Relaxed crystal structures

Nb2CCl2 (P-3m1), relaxed in r2SCAN+rVV10:
{"group": "P-3m1", "cell": {"a": 3.325, "c": 8.739}, "sites": [["Nb", "2d", "1/3", "2/3", 0.1218], ["C", "1a", 0, 0, 0], ["Cl", "2d", "1/3", "2/3", 0.674]]}

Tc4C (P-3m1), relaxed in r2SCAN+rVV10:
{"group": "P-3m1", "cell": {"a": 2.804, "c": 9.203}, "sites": [["Tc", "2d", "1/3", "2/3", 0.1432], ["C", "1a", 0, 0, 0], ["Tc", "2d", "1/3", "2/3", 0.6118]]}

Tc2C (P-3m1), relaxed in r2SCAN+rVV10:
{"group": "P-3m1", "cell": {"a": 2.854, "c": 4.87}, "sites": [["Tc", "2d", "1/3", "2/3", 0.2642], ["C", "1a", 0, 0, 0]]}

MoTc4 (P-3m1), relaxed in r2SCAN+rVV10:
{"group": "P-3m1", "cell": {"a": 2.733, "c": 11.206}, "sites": [["Tc", "2d", "1/3", "2/3", 0.2093], ["Mo", "1a", 0, 0, 0], ["Tc", "2d", "1/3", "2/3", 0.6017]]}

Tc (P-3m1), relaxed in r2SCAN+rVV10:
{"group": "P-3m1", "cell": {"a": 2.722, "c": 11.027}, "sites": [["Tc", "2d", "1/3", "2/3", 0.2004], ["Tc", "1a", 0, 0, 0], ["Tc", "2d", "1/3", "2/3", 0.598]]}

Tc (P-3m1), relaxed in LDA:
{"group": "P-3m1", "cell": {"a": 2.703, "c": 10.908}, "sites": [["Tc", "2d", "1/3", "2/3", 0.2005], ["Tc", "1a", 0, 0, 0], ["Tc", "2d", "1/3", "2/3", 0.5979]]}

Pd3H2 (P-3m1), relaxed in r2SCAN+rVV10:
{"group": "P-3m1", "cell": {"a": 2.851, "c": 6.981}, "sites": [["Pd", "2d", "1/3", "2/3", 0.3363], ["Pd", "1a", 0, 0, 0], ["H", "2d", "1/3", "2/3", 0.8031]]}

Tc4Ru (P-3m1), relaxed in r2SCAN+rVV10:
{"group": "P-3m1", "cell": {"a": 2.713, "c": 10.987}, "sites": [["Tc", "2d", "1/3", "2/3", 0.1998], ["Ru", "1a", 0, 0, 0], ["Tc", "2d", "1/3", "2/3", 0.5989]]}
